Relaxed structures: Fm-3m InTe(100) on I-4 BAsO4(100)

3 cells of InTe(100) on 2 of BAsO4(100), with [011] along [010]; the film is strained by +3.5% and +1.5% in the plane and −1.3% along its normal. The learned potential PET-MAD placed the film on the substrate, for up to three pairs of terminations. DFT then relaxed up to 6 Å on each side of the interface, with the rest of the substrate held and the rest of the film rigid, and the same atoms of each slab alone.

The interface (18 As, 18 B, 12 In, 72 O and 12 Te atoms), relaxed in r2SCAN+rVV10:
132
Lattice="4.4472 0 0 0 13.6092 0 0 0 46.08" pbc="T T F"
O 2.957 4.058 6.938
O 2.957 10.863 6.938
O 0.923 5.933 7.629
O 0.923 12.737 7.629
As 2.28 4.945 8.076
As 2.28 11.75 8.076
B 0.138 6.535 8.573
B 0.138 13.34 8.573
O 3.295 6.198 8.822
O 3.295 13.002 8.822
O 0.7 0.785 9.281
O 0.7 7.59 9.281
O 1.547 4.258 9.477
O 1.547 11.063 9.477
O 3.2 2.603 9.758
O 3.2 9.407 9.758
As 4.418 1.728 10.509
B 2.213 3.441 10.46
As 4.418 8.532 10.509
B 2.213 10.245 10.46
O 1.208 2.638 11.192
O 1.208 9.442 11.192
O 2.947 4.206 11.485
O 2.947 11.011 11.485
O 3.715 0.8 11.726
O 3.715 7.605 11.726
O 0.993 6.006 11.992
O 0.993 12.811 11.992
B 0 0 12.719
As 2.224 5.103 12.719
B 0 6.805 12.719
As 2.224 11.908 12.719
O 3.455 6.006 13.453
O 3.455 12.811 13.453
O 0.734 0.798 13.711
O 0.734 7.603 13.711
O 1.49 4.2 13.951
O 1.49 11.005 13.951
O 3.216 2.604 14.209
O 3.216 9.409 14.209
As 0 1.701 14.943
B 2.224 3.402 14.943
As 0 8.506 14.943
B 2.224 10.207 14.943
O 1.232 2.604 15.676
O 1.232 9.409 15.676
O 2.957 4.2 15.935
O 2.957 11.005 15.935
O 3.714 0.798 16.174
O 3.714 7.603 16.174
O 0.992 6.006 16.433
O 0.992 12.811 16.433
B 0 0 17.166
As 2.224 5.103 17.166
B 0 6.805 17.166
As 2.224 11.908 17.166
O 3.455 6.006 17.9
O 3.455 12.811 17.9
O 0.734 0.798 18.158
O 0.734 7.603 18.158
O 1.49 4.2 18.398
O 1.49 11.005 18.398
O 3.216 2.604 18.656
O 3.216 9.409 18.656
As 0 1.701 19.39
B 2.224 3.402 19.39
As 0 8.506 19.39
B 2.224 10.207 19.39
O 1.232 2.604 20.123
O 1.232 9.409 20.123
O 2.957 4.2 20.382
O 2.957 11.005 20.382
O 3.714 0.798 20.621
O 3.714 7.603 20.621
O 0.992 6.006 20.88
O 0.992 12.811 20.88
As 2.222 5.103 21.609
B 4.445 6.801 21.603
As 2.223 11.912 21.602
B 4.444 13.607 21.605
O 3.454 6.005 22.337
O 3.452 12.81 22.334
O 0.726 0.799 22.603
O 0.741 7.602 22.591
O 1.486 4.216 22.843
O 1.491 11.009 22.822
O 3.202 2.616 23.124
O 3.248 9.45 23.094
As 0.004 1.724 23.813
As 0.045 8.558 23.788
B 2.247 10.255 23.839
B 2.209 3.431 23.865
O 1.267 9.418 24.55
O 1.208 2.616 24.572
O 2.901 4.226 24.848
O 2.925 11.082 24.799
O 3.774 7.631 25.033
O 3.729 0.794 25.053
O 1.245 6.305 25.449
O 1.174 13.054 25.479
B 4.388 6.591 25.715
B 4.324 13.356 25.751
As 2.215 5.029 26.211
As 2.178 11.768 26.199
O 3.639 5.909 26.625
O 3.553 12.713 26.678
O 1.527 10.818 27.322
O 1.557 4.255 27.463
Te 3.887 2.568 29.808
Te 3.872 6.804 29.824
In 1.644 9.478 29.753
In 1.639 4.751 30.018
Te 3.87 11.848 29.971
In 1.646 0.344 30.167
In 3.874 7.101 32.832
In 3.874 2.585 32.917
In 3.87 11.606 32.937
Te 1.65 4.809 33.049
Te 1.649 9.344 32.982
Te 1.648 0.351 33.101
Te 3.872 2.563 36.117
Te 3.872 7.099 36.117
Te 3.872 11.636 36.117
In 1.655 0.294 36.274
In 1.655 4.831 36.274
In 1.655 9.367 36.274
In 3.876 2.556 39.131
In 3.876 7.093 39.131
In 3.876 11.629 39.131
Te 1.652 0.295 39.339
Te 1.652 4.832 39.339
Te 1.652 9.368 39.339

The strained slab of Fm-3m InTe(100) alone (12 In and 12 Te atoms), relaxed in r2SCAN+rVV10:
24
Lattice="4.4472 0 0 0 13.6092 0 0 0 23.04" pbc="T T F"
Te 3.862 6.768 6.691
In 1.638 9.383 6.686
Te 3.861 12 6.694
Te 3.86 2.58 6.761
In 1.637 0.366 7.072
In 1.638 4.794 7.072
In 3.86 2.58 9.85
In 3.862 7.132 9.757
Te 1.638 9.393 9.841
In 3.862 11.639 9.756
Te 1.636 0.396 10.002
Te 1.637 4.763 10.002
Te 3.859 2.591 13.046
Te 3.859 7.128 13.046
Te 3.859 11.664 13.046
In 1.643 0.323 13.204
In 1.643 4.859 13.204
In 1.643 9.396 13.204
In 3.863 2.584 16.061
In 3.863 7.121 16.061
In 3.863 11.657 16.061
Te 1.639 0.324 16.269
Te 1.639 4.86 16.269
Te 1.639 9.396 16.269
